Relaxed point defects in In4AsP3 (P-43m)

Each is one defect in a periodic cell, named by the atoms that it adds and removes. Nearby atoms may have rearranged, and its site needn't be the most stable one. Unless it was free, the lattice is the bulk crystal's, which may come from another functional.

One interstitial Al atom (AlAs12In48P36, charge +3), relaxed in r2SCAN+rVV10:
97
Lattice="5.934 11.8681 5.934 5.934 5.934 -11.8681 -5.934 11.8681 -5.934" pbc="T T T"
In 1.297 19.331 -16.288
In 1.479 16.249 -13.355
In 4.433 25.301 -13.36
In 4.423 19.328 -13.166
P 2.958 8.917 -11.863
As 0.007 11.886 -11.883
P 3.012 14.845 -11.887
As 0.031 17.843 -11.898
As 5.903 23.72 -11.892
As 5.957 11.858 -11.835
As 5.973 17.78 -11.825
P 2.931 20.819 -11.818
In 4.386 10.385 -10.362
In 1.512 13.394 -10.401
In 7.434 13.429 -10.363
In -1.491 16.319 -10.412
In 4.422 16.306 -10.336
In 1.502 19.317 -10.327
In 7.45 19.328 -10.33
In 4.43 22.252 -10.323
P 2.958 5.954 -8.897
P 5.885 8.959 -8.858
P 2.95 11.91 -8.891
P 8.866 11.936 -8.859
P 0.036 14.883 -8.943
P 5.935 14.857 -8.892
P 2.973 17.815 -8.892
P 8.903 17.811 -8.894
P 5.934 20.778 -8.895
P 2.977 23.765 -8.893
P 5.952 26.712 -8.941
In -1.491 13.38 -7.63
In 1.559 10.304 -7.502
In 4.392 7.454 -7.433
In 7.436 10.389 -7.429
In 4.455 13.383 -7.445
In 1.52 16.312 -7.443
In 7.443 16.319 -7.431
In 4.432 19.323 -7.436
In 10.335 19.332 -7.443
In 7.437 22.235 -7.443
In 1.524 22.253 -7.444
In 4.441 25.27 -7.447
P 3.007 14.873 -5.957
As 11.829 17.78 -5.969
As 0.039 17.862 -5.968
P 2.979 2.986 -5.947
P 2.955 8.914 -5.898
As -0.039 11.915 -5.892
As 5.941 11.888 -5.924
P 8.893 14.854 -5.925
As 5.941 17.826 -5.932
P 2.974 20.783 -5.942
P -2.889 14.778 -5.847
In 4.439 22.241 -4.462
In 1.508 7.407 -4.424
In -1.494 10.174 -4.442
In 4.459 10.369 -4.432
Al -1.488 13.366 -4.443
In 1.694 13.373 -4.436
In 7.451 13.389 -4.422
In 4.466 16.314 -4.426
In 10.334 16.309 -4.418
In -1.511 16.525 -4.421
In 7.438 19.327 -4.424
In 1.521 19.355 -4.423
P 0.009 2.954 -2.965
P 3.009 5.93 -2.963
P 5.941 8.92 -2.958
P -2.886 11.962 -3.045
P -0.087 14.774 -3.045
P 5.944 14.844 -2.969
P 2.955 17.792 -2.996
P 0.003 20.79 -2.969
P 5.905 20.779 -2.96
P 2.946 23.724 -3.009
P 0.035 8.867 -2.933
P 3.011 11.851 -2.936
In 1.476 4.471 -1.557
In -1.496 7.399 -1.509
In 4.422 7.488 -1.51
In 1.518 10.37 -1.505
In 4.465 13.393 -1.5
In 1.556 16.333 -1.469
In 7.445 16.302 -1.517
In 4.424 19.276 -1.515
In 1.509 22.241 -1.519
P 2.974 8.926 0.008
As 5.945 11.871 -0.001
P 2.968 14.817 -0.004
As 5.936 17.792 -0.003
P 2.935 20.733 -0.035
In 4.432 10.391 1.511
In 7.443 13.398 1.472
In 4.429 16.299 1.503
In 1.501 19.268 1.492
P 2.97 17.791 2.962

One interstitial Al atom (AlAs12In48P36, charge +1), relaxed in r2SCAN+rVV10:
97
Lattice="5.934 11.8681 5.934 5.934 5.934 -11.8681 -5.934 11.8681 -5.934" pbc="T T T"
In 1.341 19.316 -16.287
In 4.426 13.345 -13.355
In 1.509 16.282 -13.374
In 4.433 25.27 -13.35
In 4.422 19.315 -13.211
As 5.946 11.847 -11.854
P -2.966 14.834 -11.869
P 2.981 14.825 -11.866
As 0.01 17.808 -11.882
As 5.924 23.723 -11.872
As 5.961 17.771 -11.826
P 2.934 20.795 -11.816
In 4.398 10.38 -10.368
In 1.518 13.368 -10.392
In 7.423 13.396 -10.37
In -1.506 16.314 -10.395
In 7.421 25.215 -10.351
In 4.414 16.278 -10.345
In 1.487 19.297 -10.337
In 4.429 22.245 -10.334
P 0.025 14.857 -8.951
P 5.88 8.932 -8.867
P 2.961 11.881 -8.904
P 8.871 11.918 -8.864
P 5.939 14.839 -8.898
P 2.967 17.797 -8.897
P 0.002 20.769 -8.891
P 5.936 20.764 -8.901
P 2.962 23.739 -8.891
P 5.933 26.692 -8.895
In -1.497 13.369 -7.592
In 1.546 10.319 -7.477
In 4.449 13.366 -7.458
In 10.349 19.315 -7.451
In 4.401 7.429 -7.425
In 7.436 10.363 -7.435
In 1.51 16.288 -7.448
In 7.444 16.295 -7.44
In 4.432 19.304 -7.445
In 1.511 22.229 -7.44
In 7.442 22.225 -7.445
In 4.423 25.244 -7.44
P 3.01 14.853 -5.96
As 0.034 17.844 -5.963
As 11.829 17.766 -5.954
P 2.971 8.889 -5.917
As -0.003 11.87 -5.93
As 5.934 11.866 -5.931
P -2.925 14.8 -5.89
P 8.891 14.837 -5.921
As 5.943 17.802 -5.942
P 2.976 20.766 -5.945
P 8.901 20.767 -5.935
As 5.938 23.734 -5.944
Al -1.482 13.352 -4.45
In 4.446 22.213 -4.451
In 1.522 7.413 -4.426
In -1.502 10.21 -4.437
In 4.447 10.343 -4.435
In 1.656 13.367 -4.434
In 7.439 13.372 -4.421
In 4.452 16.308 -4.427
In 10.345 16.277 -4.405
In -1.512 16.47 -4.423
In 1.53 19.33 -4.42
In 7.447 19.303 -4.435
P 2.987 5.919 -2.966
P -2.922 11.914 -3.01
P -0.045 14.797 -3.01
P 5.935 14.831 -2.965
P 2.974 17.796 -2.978
P 8.895 17.799 -2.962
P 0.002 20.769 -2.966
P 5.939 20.756 -2.977
P 2.952 23.705 -3.007
P 0.023 8.855 -2.942
P 3.008 11.839 -2.943
In 1.51 4.429 -1.516
In 4.415 7.458 -1.52
In 1.508 10.356 -1.51
In 4.444 13.382 -1.49
In 1.514 16.302 -1.51
In 7.439 16.291 -1.507
In 4.441 19.285 -1.523
In 1.51 22.225 -1.51
P 2.965 8.901 0.001
As 5.937 11.857 0.002
P 2.969 14.829 0
As 5.936 17.791 0.004
P 2.942 20.719 -0.024
In 4.427 10.361 1.506
In 1.525 13.382 1.522
In 7.431 13.381 1.49
In 4.43 16.29 1.51
P 2.971 11.86 2.97
P 5.937 14.821 2.969
P 2.971 17.792 2.968

One interstitial Al atom (AlAs12In48P36, charge +2, atomic moments summing to 0.5 μB), relaxed in r2SCAN+rVV10:
97
Lattice="5.934 11.8681 5.934 5.934 5.934 -11.8681 -5.934 11.8681 -5.934" pbc="T T T"
In 1.311 19.328 -16.285
In 4.43 13.343 -13.362
In 1.5 16.28 -13.372
In 4.43 25.288 -13.351
In 4.418 19.327 -13.181
P 2.959 8.913 -11.862
As 0.005 11.881 -11.877
P 2.992 14.841 -11.876
As 0.02 17.827 -11.889
As 5.915 23.725 -11.881
As 5.95 11.856 -11.844
As 5.966 17.782 -11.825
P 2.929 20.814 -11.814
In 4.388 10.389 -10.363
In 1.515 13.386 -10.396
In 7.423 13.416 -10.364
In -1.501 16.323 -10.402
In 7.427 25.213 -10.36
In 4.417 16.294 -10.341
In 1.49 19.311 -10.331
In 7.455 19.328 -10.335
In 4.429 22.256 -10.325
P 2.959 5.947 -8.893
P 5.876 8.95 -8.86
P 2.952 11.899 -8.894
P 8.866 11.931 -8.861
P 0.029 14.876 -8.949
P 5.934 14.855 -8.892
P 2.968 17.81 -8.896
P 8.903 17.806 -8.895
P 5.935 20.777 -8.896
P 2.968 23.759 -8.891
P 5.941 26.708 -8.917
In -1.491 13.379 -7.613
In 1.543 10.321 -7.48
In 4.449 13.38 -7.451
In 4.393 7.446 -7.424
In 7.432 10.38 -7.431
In 1.514 16.305 -7.447
In 7.441 16.313 -7.433
In 4.431 19.319 -7.44
In 10.338 19.329 -7.446
In 1.518 22.248 -7.438
In 7.439 22.236 -7.442
In 4.433 25.262 -7.44
P 3.008 14.87 -5.957
As 11.827 17.779 -5.96
As 0.035 17.857 -5.965
P 2.975 2.981 -5.939
As 0.001 5.929 -5.93
P 2.961 8.907 -5.905
As -0.023 11.898 -5.907
As 5.934 11.88 -5.926
P -2.909 14.793 -5.87
P 8.889 14.851 -5.921
As 5.94 17.82 -5.935
P 2.976 20.78 -5.941
In 4.443 22.231 -4.453
In 1.514 7.414 -4.423
In -1.499 10.191 -4.437
In 4.45 10.36 -4.43
Al -1.489 13.368 -4.443
In 1.679 13.375 -4.435
In 7.442 13.386 -4.419
In 4.458 16.318 -4.423
In 10.337 16.297 -4.409
In -1.512 16.506 -4.42
In 1.526 19.347 -4.419
In 7.441 19.32 -4.426
P 0.005 2.956 -2.963
P -2.964 5.929 -2.967
P 2.994 5.928 -2.96
P 5.94 8.918 -2.955
P -2.905 11.942 -3.027
P -0.065 14.79 -3.024
P 5.938 14.844 -2.963
P 2.961 17.798 -2.983
P 0.001 20.783 -2.964
P 5.92 20.771 -2.965
P 2.948 23.721 -3.005
P 0.026 8.862 -2.934
P 3.007 11.852 -2.937
In 1.495 4.446 -1.527
In 4.417 7.478 -1.517
In 1.511 10.366 -1.506
In 4.454 13.392 -1.491
In 1.527 16.315 -1.492
In 7.442 16.302 -1.507
In 4.431 19.284 -1.516
In 1.509 22.237 -1.512
P 2.966 8.915 0.005
As 5.94 11.868 0.004
P 2.968 14.828 0.001
P 2.937 20.729 -0.026
In 4.427 10.377 1.51
In 7.437 13.394 1.483
In 4.429 16.3 1.509

One interstitial Cl atom (As6ClIn24P18, charge -1), relaxed in r2SCAN+rVV10:
49
Lattice="-5.934 -5.934 5.934 -5.934 5.934 5.934 -5.934 0 -11.8681" pbc="T T T"
In -7.446 -1.507 -10.341
In -7.489 1.504 -7.475
P -8.905 -2.957 -6.055
As -5.894 0.047 -5.988
P -8.916 2.966 -5.968
As -11.85 -0.019 -5.919
In -10.398 -4.461 -4.471
In -7.389 -1.453 -4.469
In -10.362 1.554 -4.432
P -11.991 -2.959 -2.988
Cl -8.897 -2.961 -2.972
P -8.9 0.126 -2.969
P -11.882 2.965 -2.969
P -2.95 -0.009 -2.95
In -10.413 -1.457 -1.471
In -4.372 -1.519 -1.482
In -13.391 1.501 -1.548
In -7.434 1.55 -1.509
In -10.351 4.378 -1.503
As -11.903 0.047 0.047
As -5.949 -0.022 -0.02
P -8.882 2.964 0.024
P -8.894 -2.961 0.112
In -10.339 -4.433 1.543
In -13.381 -1.557 1.497
In -7.44 -1.505 1.548
In -10.309 1.507 1.535
In -4.45 1.5 1.461
In -7.441 4.413 1.534
P -2.998 0.007 2.926
P -11.852 -2.969 2.963
P -5.934 -2.97 2.964
P -14.834 -0.124 2.963
P -8.869 0.008 3.003
P -5.932 2.939 2.964
P -11.741 2.977 2.981
In -7.436 -4.425 4.413
In -10.356 -1.506 4.402
In -4.428 -1.505 4.38
In -4.426 4.416 4.395
In -13.333 1.469 4.461
In -7.415 1.5 4.466
P -8.919 -2.979 5.893
As -5.963 5.89 5.894
As -11.837 -0.045 5.97
P -8.881 2.953 5.969
In -7.494 -1.518 7.412
In -10.364 1.509 7.451
P -8.916 -0.009 8.877

One interstitial Cl atom (As6ClIn24P18, charge +1), relaxed in r2SCAN+rVV10:
49
Lattice="-5.934 -5.934 5.934 -5.934 5.934 5.934 -5.934 0 -11.8681" pbc="T T T"
In -7.47 1.503 -7.448
P -8.9 -2.964 -5.91
As -5.964 -0.016 -5.942
P -8.92 2.972 -5.939
In -10.361 -4.498 -4.482
In -10.472 1.579 -4.474
In -7.664 -1.269 -4.439
In -4.527 1.468 -4.37
P -11.912 -3.072 -3.074
P -14.818 -0.011 -2.97
P -2.964 0.006 -2.992
P -11.943 3.003 -2.992
P -5.977 2.978 -2.969
P -9.077 0.136 -2.928
P -6.434 -2.512 -2.515
In -10.381 -1.666 -1.669
In -4.332 -1.473 -1.47
In -13.374 1.526 -1.511
In -7.442 1.532 -1.542
In -10.418 4.402 -1.541
In -7.673 -4.436 -1.25
As -11.895 -0.194 -0.197
As -5.971 -0.018 -0.022
P -8.873 3.009 -0.04
P -9.066 -2.915 0.144
In -9.878 0.98 1.001
In -7.362 -1.595 1.535
In -13.402 -1.498 1.514
In -1.556 -1.464 1.493
In -4.451 1.498 1.478
In -7.417 4.434 1.51
Cl -12.059 1.881 1.973
P -5.932 2.962 2.938
P -5.887 -3.03 2.977
P -8.812 -0.08 2.986
P -14.853 0.005 3.005
P -3.012 0.007 2.961
In -7.449 -4.425 4.428
In -10.39 -1.523 4.394
In -4.424 -1.529 4.425
In -7.417 1.527 4.409
In -4.42 4.411 4.391
P -8.932 -2.969 5.906
As -11.868 0.008 5.909
As -5.953 -0.019 5.906
P -8.894 2.939 5.933
As -5.949 5.892 5.886
In -7.461 -1.516 7.416
In -10.34 1.465 7.434

One interstitial Cl atom (As6ClIn24P18, charge -3), relaxed in r2SCAN+rVV10:
49
Lattice="-5.934 -5.934 5.934 -5.934 5.934 5.934 -5.934 0 -11.8681" pbc="T T T"
In -7.507 1.5 -7.535
P -8.712 -2.64 -6.109
As -5.826 0.12 -6.036
P -8.9 2.931 -5.991
As -11.91 0.01 -5.885
As -11.923 -5.806 -5.78
In -7.329 -1.313 -4.496
In -10.342 1.564 -4.45
In -9.571 -3.813 -3.824
P -11.999 -2.998 -3.076
P -2.994 -0.054 -2.988
P -8.872 0.07 -3.007
P -5.896 2.908 -2.979
P -11.882 2.997 -3.03
In -10.23 -1.69 -1.704
In -4.472 -1.546 -1.536
In -13.302 1.513 -1.499
In -7.47 1.539 -1.504
In -10.356 4.324 -1.477
In -7.416 -4.433 -1.429
As -11.668 -0.105 -0.109
As -5.955 -0.004 -0.009
P -8.826 -2.94 0.067
P -8.919 2.902 0.082
Cl -14.915 0.257 0.231
In -1.58 -1.471 1.434
In -10.283 -4.408 1.502
In -13.303 -1.538 1.456
In -10.372 1.427 1.532
In -4.447 1.541 1.477
In -7.447 4.4 1.509
In -7.41 -1.492 1.578
P -3.066 -0.006 2.917
P -11.902 2.954 2.923
P -5.98 -3.007 3.031
P -8.906 -0.017 3.025
P -5.962 2.95 2.979
P -14.647 -0.232 3.231
In -10.419 -1.512 4.423
In -4.495 -1.458 4.423
In -7.503 -4.542 4.475
In -7.458 1.507 4.464
In -4.557 4.512 4.509
P -8.964 -2.965 5.871
P -8.971 2.943 5.93
As -11.834 -0.006 6.001
In -7.557 -1.515 7.425
In -10.36 1.505 7.505
P -8.922 0.006 8.896

One interstitial Cl atom (As6ClIn24P18, atomic moments summing to 0.5 μB), loosely relaxed in r2SCAN+rVV10:
49
Lattice="-5.934 -5.934 5.934 -5.934 5.934 5.934 -5.934 0 -11.8681" pbc="T T T"
In -7.484 1.51 -7.436
P -8.911 -2.951 -5.909
As -5.973 0.001 -5.934
P -8.955 2.953 -5.926
In -10.373 -4.487 -4.491
In -7.639 -1.294 -4.424
In -4.511 1.49 -4.385
In -10.478 1.553 -4.438
P -11.922 -3.075 -3.068
P -2.969 0.022 -2.98
P -11.933 3.01 -2.962
P -9.046 0.127 -2.918
P -6.372 -2.569 -2.573
In -10.405 -1.64 -1.651
In -4.341 -1.461 -1.463
In -13.406 1.528 -1.515
In -7.445 1.577 -1.516
In -10.395 4.435 -1.52
In -7.645 -4.43 -1.307
As -11.986 -0.203 -0.206
As -5.979 -0.014 -0.011
P -8.885 3.056 -0.027
P -9.037 -2.917 0.114
In -9.686 0.757 0.778
In -13.425 -1.511 1.511
In -1.549 -1.471 1.515
In -4.468 1.484 1.499
In -7.434 4.455 1.503
In -7.397 -1.561 1.572
Cl -11.89 1.869 1.882
P -5.951 2.968 2.945
P -5.896 -3.024 2.984
P -11.896 -2.937 2.961
P -8.84 -0.063 3.04
P -14.863 0.017 2.979
P -3.016 0.002 2.979
In -7.461 -4.414 4.438
In -10.382 -1.508 4.414
In -4.44 -1.526 4.438
In -7.43 1.522 4.425
In -4.431 4.408 4.396
P -8.951 -2.983 5.931
As -11.875 0.021 5.91
As -5.966 -0.024 5.932
P -8.893 2.955 5.947
As -5.961 5.893 5.89
In -7.48 -1.527 7.428
In -10.357 1.479 7.428
P -8.912 -0.007 8.889

One interstitial S atom (As6In24P18S, charge -2), relaxed in r2SCAN+rVV10:
49
Lattice="-5.934 -5.934 5.934 -5.934 5.934 5.934 -5.934 0 -11.8681" pbc="T T T"
In -7.425 -1.481 -10.333
In -7.499 1.479 -7.462
P -8.893 -2.964 -6.113
P -8.928 2.966 -5.988
As -11.844 -0.034 -5.912
As -5.932 0.004 -5.942
In -10.331 -4.398 -4.405
In -7.44 -1.519 -4.401
In -4.412 1.476 -4.372
In -10.368 1.581 -4.435
P -12.063 -2.966 -2.994
S -8.897 -2.96 -2.967
P -8.902 0.188 -2.973
P -11.887 2.97 -2.966
P -2.93 -0.007 -2.925
In -13.383 1.476 -1.566
In -7.463 -4.405 -1.541
In -10.358 -1.523 -1.539
In -4.338 -1.528 -1.469
In -7.432 1.576 -1.509
In -10.36 4.368 -1.483
As -17.788 0.004 0.004
As -11.864 0.002 -0.001
As -5.958 -0.034 -0.024
P -8.871 2.967 0.04
P -8.902 -2.969 0.173
In -4.464 1.506 1.447
In -13.369 -1.573 1.47
In -10.297 1.481 1.518
In -7.433 4.435 1.53
In -7.449 -1.513 1.573
P -3.012 0.015 2.91
P -11.845 -2.967 2.96
P -5.933 -2.971 2.966
P -14.83 -0.196 2.958
P -8.855 0.018 3.019
P -11.668 2.967 2.984
P -5.934 2.951 2.964
In -7.419 -4.422 4.431
In -10.378 -1.479 4.394
In -4.419 -1.51 4.358
In -7.401 1.504 4.482
P -8.946 -2.974 5.867
As -11.881 0.002 5.929
P -8.856 2.958 5.995
In -7.532 -1.527 7.402
In -10.382 1.513 7.433
P -8.938 -0.004 8.857
In -10.371 -1.496 10.334

One interstitial S atom (As6In24P18S), loosely relaxed in r2SCAN+rVV10:
49
Lattice="-5.934 -5.934 5.934 -5.934 5.934 5.934 -5.934 0 -11.8681" pbc="T T T"
In -7.406 1.439 -7.56
P -8.93 2.819 -6.097
P -8.896 -2.898 -6.009
As -5.948 0.006 -5.942
In -10.481 -4.335 -4.601
In -10.367 1.488 -4.454
In -7.437 -1.519 -4.398
In -13.309 4.415 -4.447
P -11.848 -2.942 -2.982
P -14.815 -0.003 -2.966
P -8.898 0.015 -2.977
P -2.911 0.106 -3.021
P -11.866 2.921 -2.963
P -5.949 2.965 -2.963
P -5.749 -2.739 -2.897
In -10.36 -1.459 -1.507
In -4.263 -1.327 -1.453
In -13.379 1.495 -1.496
In -7.454 1.514 -1.504
In -10.393 4.345 -1.415
In -7.112 -4.009 -1.129
As -11.906 -0.02 0.042
As -5.933 0.04 0.01
P -8.935 -2.829 0.117
P -8.909 2.923 0.051
In -13.407 -1.732 1.357
In -10.388 -4.41 1.496
In -4.429 1.561 1.477
In -7.466 4.423 1.524
In -7.441 -1.395 1.586
In -10.429 1.52 1.58
P -15.282 -0.484 2.511
S -14.032 1.228 2.696
P -2.943 0.009 2.849
P -5.9 -2.903 2.942
P -8.917 0.069 3.021
P -5.938 2.981 2.956
In -7.442 -4.328 4.364
In -10.38 -1.47 4.4
In -4.377 -1.432 4.356
In -7.429 1.55 4.452
As -6.009 -5.921 5.804
P -8.914 -2.923 5.901
As -5.932 -0.009 5.903
P -8.879 2.994 5.947
As -11.84 -0.009 5.995
In -7.439 -1.496 7.421
In -10.323 1.524 7.471
In -10.355 -1.502 10.334

One interstitial S atom (As6In24P18S, charge +2), loosely relaxed in r2SCAN+rVV10:
49
Lattice="-5.934 -5.934 5.934 -5.934 5.934 5.934 -5.934 0 -11.8681" pbc="T T T"
In -7.333 1.435 -7.674
P -8.954 2.877 -6.292
P -8.866 -2.96 -5.985
As -11.786 0.084 -5.968
As -6.007 0.069 -5.904
In -10.306 -4.462 -4.535
In -13.313 -1.425 -4.47
In -7.499 -1.479 -4.439
In -10.303 1.597 -4.424
P -11.806 -2.959 -3.094
P -8.922 0.038 -2.969
P -3.002 0.036 -2.98
P -11.836 3.07 -3.047
P -6.03 -2.917 -2.929
P -5.882 2.905 -2.8
In -13.367 1.615 -1.651
In -10.329 -1.57 -1.586
In -4.447 -1.475 -1.539
In -7.505 1.469 -1.418
In -10.46 4.448 -1.419
In -7.452 -4.261 -1.303
S -14.126 -1.098 -0.051
As -11.928 -0.06 -0.095
As -5.933 -0.007 0.01
P -9.066 2.881 0.023
P -8.945 -2.833 0.116
In -1.54 -1.495 1.405
In -10.377 -4.395 1.494
In -4.401 1.504 1.466
In -7.568 4.415 1.477
In -7.432 -1.421 1.588
In -10.431 1.509 1.7
In -13.165 -1.168 2.298
P -6.049 2.898 2.822
P -2.976 -0.037 2.898
P -5.939 -2.943 2.965
P -8.939 -0.001 3.051
P -14.953 0.218 3.242
In -7.433 -4.412 4.401
In -4.418 -1.505 4.407
In -7.451 1.533 4.441
In -10.313 -1.514 4.564
P -8.942 2.98 5.881
P -8.825 -2.966 5.975
As -11.925 -0.01 5.963
In -10.394 1.551 7.403
P -8.896 0.046 8.809
In -10.544 -1.469 10.069
As -11.853 -0.025 11.794

One interstitial S atom (As6In24P18S, charge -1, atomic moments summing to 0.5 μB), loosely relaxed in r2SCAN+rVV10:
49
Lattice="-5.934 -5.934 5.934 -5.934 5.934 5.934 -5.934 0 -11.8681" pbc="T T T"
In -7.411 1.464 -7.548
P -8.929 2.844 -6.056
P -8.941 -2.938 -6
As -5.993 -0.001 -5.944
In -10.477 -4.419 -4.577
In -7.489 -1.551 -4.412
In -10.375 1.482 -4.443
In -13.345 4.399 -4.44
P -11.854 -2.959 -3.008
P -5.678 -2.655 -3.046
P -8.916 0 -2.972
P -2.881 0.112 -3.048
P -11.865 2.937 -2.959
P -5.942 2.95 -2.98
In -10.39 -1.479 -1.507
In -4.254 -1.31 -1.484
In -13.403 1.501 -1.511
In -7.443 1.513 -1.523
In -10.398 4.375 -1.409
In -6.85 -3.757 -0.982
As -11.925 -0.009 0.018
As -5.949 0.019 -0.001
P -8.904 2.908 0.02
P -8.989 -2.838 0.099
In -13.408 -1.681 1.39
In -10.395 -4.423 1.469
In -10.423 1.513 1.545
In -4.446 1.542 1.462
In -7.454 4.372 1.515
In -7.494 -1.421 1.571
P -15.165 -0.343 2.629
P -5.9 -2.902 2.918
P -2.955 0.011 2.872
S -13.92 1.346 2.862
P -8.936 0.065 3.029
P -5.94 2.948 2.975
In -7.404 -4.341 4.346
In -10.374 -1.519 4.416
In -4.4 -1.449 4.365
In -7.446 1.542 4.463
As -6.015 5.902 5.807
P -8.888 -2.967 5.895
As -11.887 -0.089 5.946
As -5.946 -0.018 5.916
P -8.907 2.99 5.942
In -7.456 -1.509 7.427
In -10.395 1.483 7.398
P -8.905 0.003 8.88
In -10.348 -1.516 10.327

One interstitial S atom (As6In24P18S, charge +1, atomic moments summing to 0.5 μB), loosely relaxed in r2SCAN+rVV10:
49
Lattice="-5.934 -5.934 5.934 -5.934 5.934 5.934 -5.934 0 -11.8681" pbc="T T T"
In -7.406 1.441 -7.586
P -8.84 -2.785 -6.071
P -8.914 2.803 -6.104
As -5.901 0.078 -5.941
In -10.503 -4.026 -4.661
In -10.363 1.487 -4.46
In -7.413 -1.418 -4.422
In -13.323 4.415 -4.427
P -11.906 -2.847 -2.959
P -5.81 -2.781 -2.954
P -8.902 0.032 -2.971
P -11.916 2.867 -2.968
P -5.893 2.911 -2.957
P -2.863 0.061 -2.945
In -10.364 -1.422 -1.494
In -4.317 -1.374 -1.469
In -13.438 1.461 -1.508
In -7.444 1.51 -1.497
In -10.54 4.221 -1.32
In -7.184 -4.013 -1.214
As -17.721 0.016 0.035
As -11.912 0.017 0.041
As -5.925 0.039 0.012
P -8.929 -2.815 0.103
P -8.894 2.916 0.067
In -13.256 -1.833 1.269
In -10.278 -4.429 1.536
In -4.426 1.58 1.468
In -7.443 4.449 1.509
In -7.425 -1.399 1.583
In -10.392 1.501 1.582
S -14.356 1.119 2.647
P -15.094 -0.793 2.684
P -2.947 0.027 2.83
P -5.909 -2.917 2.957
P -8.902 0.054 3.022
P -5.937 2.994 2.953
In -4.411 -1.384 4.321
In -10.361 -1.482 4.395
In -7.434 1.565 4.438
In -7.363 -4.37 4.455
P -8.894 -2.925 5.904
As -11.868 0.013 5.923
As -5.941 0.015 5.898
P -8.877 3.005 5.939
In -7.486 -1.432 7.408
In -10.356 1.546 7.435
P -8.951 0.01 8.886
In -10.35 -1.517 10.342

One interstitial O atom (As6In24OP18, charge -2), relaxed in r2SCAN+rVV10:
49
Lattice="-5.934 -5.934 5.934 -5.934 5.934 5.934 -5.934 0 -11.8681" pbc="T T T"
In -7.444 1.436 -7.421
P -8.864 -3.006 -6.093
P -8.9 2.961 -5.988
As -11.764 -5.86 -5.866
As -6.005 -0.102 -5.861
As -11.833 -0.035 -5.939
In -13.319 4.46 -4.451
In -4.44 1.429 -4.418
In -10.347 1.555 -4.449
In -10.163 -4.269 -4.264
In -7.589 -1.703 -4.27
P -12.001 -3.003 -2.983
O -8.888 -2.974 -2.986
P -2.918 -0.017 -2.95
P -8.882 0.123 -2.987
P -11.867 2.96 -2.983
In -7.61 -4.265 -1.711
In -10.179 -1.702 -1.702
In -13.322 1.43 -1.554
In -4.353 -1.536 -1.505
In -7.418 1.552 -1.524
In -10.379 4.398 -1.471
As -11.765 -0.107 -0.108
As -5.933 -0.034 -0.031
P -8.868 2.958 0.014
P -8.9 -3.003 0.123
In -13.325 -1.537 1.439
In -7.429 -1.532 1.534
In -10.326 1.436 1.45
In -4.428 1.502 1.469
In -7.393 4.459 1.468
P -11.831 -2.976 2.944
P -5.913 -2.994 2.947
P -14.819 -0.17 2.95
P -2.974 -0.007 2.921
P -11.701 2.933 2.947
P -5.916 2.972 2.946
P -8.863 -0.006 2.976
In -7.387 -4.459 4.441
In -10.385 -1.476 4.416
In -4.401 -1.534 4.367
In -7.402 1.5 4.425
As -11.935 0.079 5.828
P -8.918 -2.98 5.872
P -8.845 2.956 5.955
In -7.48 -1.539 7.404
In -10.373 1.477 7.386
P -8.912 -0.015 8.847
In -10.371 -1.476 10.358

One interstitial O atom (As6In24OP18), loosely relaxed in r2SCAN+rVV10:
49
Lattice="-5.934 -5.934 5.934 -5.934 5.934 5.934 -5.934 0 -11.8681" pbc="T T T"
In -7.413 -1.459 -10.331
P -8.901 0.026 -8.875
In -7.66 1.558 -7.237
P -8.892 -2.906 -5.933
As -5.962 0.031 -5.95
P -9.053 3.039 -5.791
In -10.05 -4.765 -4.708
In -7.403 -1.485 -4.401
In -10.438 1.48 -4.355
O -11.441 -4.246 -3.244
P -14.836 0.01 -2.954
P -8.895 0.008 -2.957
P -2.932 -0.017 -2.977
P -5.863 2.907 -2.96
P -11.899 2.984 -2.931
P -12.09 -2.894 -2.696
In -7.413 -4.406 -1.511
In -10.347 -1.477 -1.479
In -4.404 -1.502 -1.509
In -13.389 1.535 -1.488
In -7.449 1.53 -1.506
In -10.379 4.482 -1.539
P -8.89 -2.971 -0.003
As -11.872 0.019 0.013
As -5.939 -0.009 -0.026
P -8.918 2.997 -0.022
In -10.322 -4.471 1.487
In -13.271 -1.59 1.521
In -7.436 -1.501 1.498
In -10.346 1.522 1.499
In -4.412 1.472 1.471
In -7.421 4.418 1.485
P -5.921 -2.957 2.945
P -5.936 2.912 2.911
P -14.687 -0.091 2.977
P -8.893 0.01 2.959
P -11.841 2.977 2.968
In -4.457 4.38 4.346
In -7.437 -4.394 4.397
In -10.344 -1.502 4.416
In -4.451 -1.487 4.409
In -7.446 1.523 4.434
As -5.955 5.877 5.822
P -8.896 -2.97 5.923
As -11.846 0.004 5.925
As -5.959 -0.005 5.94
P -8.879 2.997 5.954
In -10.338 1.512 7.435
In -7.454 -1.517 7.455

One interstitial O atom (As6In24OP18, charge +2), loosely relaxed in r2SCAN+rVV10:
49
Lattice="-5.934 -5.934 5.934 -5.934 5.934 5.934 -5.934 0 -11.8681" pbc="T T T"
In -7.639 1.325 -7.286
P -8.819 -2.923 -5.985
As -5.866 0.011 -5.953
P -8.989 2.994 -5.918
As -11.931 -5.822 -5.811
In -10.042 -4.535 -4.522
In -7.359 -1.502 -4.443
In -10.418 1.511 -4.412
P -12.424 -2.967 -2.974
O -10.838 -2.97 -2.987
P -8.83 0.053 -3.045
P -5.916 2.948 -2.98
P -11.885 2.987 -2.975
P -2.974 -0.006 -2.945
In -13.359 1.486 -1.565
In -4.434 -1.523 -1.511
In -7.413 1.53 -1.498
In -10.347 4.396 -1.528
In -10.032 -1.412 -1.429
As -11.878 -0.1 -0.107
P -8.822 -3.018 0.034
As -5.94 -0.005 -0.002
P -8.91 2.95 -0.01
In -10.374 1.459 1.45
In -10.333 -4.425 1.531
In -13.338 -1.586 1.473
In -7.428 -1.478 1.537
In -1.559 -1.5 1.544
In -7.477 4.431 1.506
In -4.508 1.535 1.551
P -11.85 2.936 2.938
P -5.995 -2.978 2.99
P -14.74 -0.075 2.989
P -8.928 -0.003 2.957
P -3.087 -0.046 2.973
P -5.992 3.006 3.006
In -7.5 -4.401 4.448
In -4.502 -1.565 4.444
In -10.4 -1.482 4.407
In -13.316 1.488 4.419
In -7.494 1.523 4.418
In -4.534 4.488 4.482
P -8.998 -2.977 5.933
As -5.956 0.015 5.916
As -11.877 -0.016 5.951
P -8.919 2.976 5.951
In -7.664 -1.308 7.308
In -10.429 1.557 7.431
P -9.026 0.06 8.94
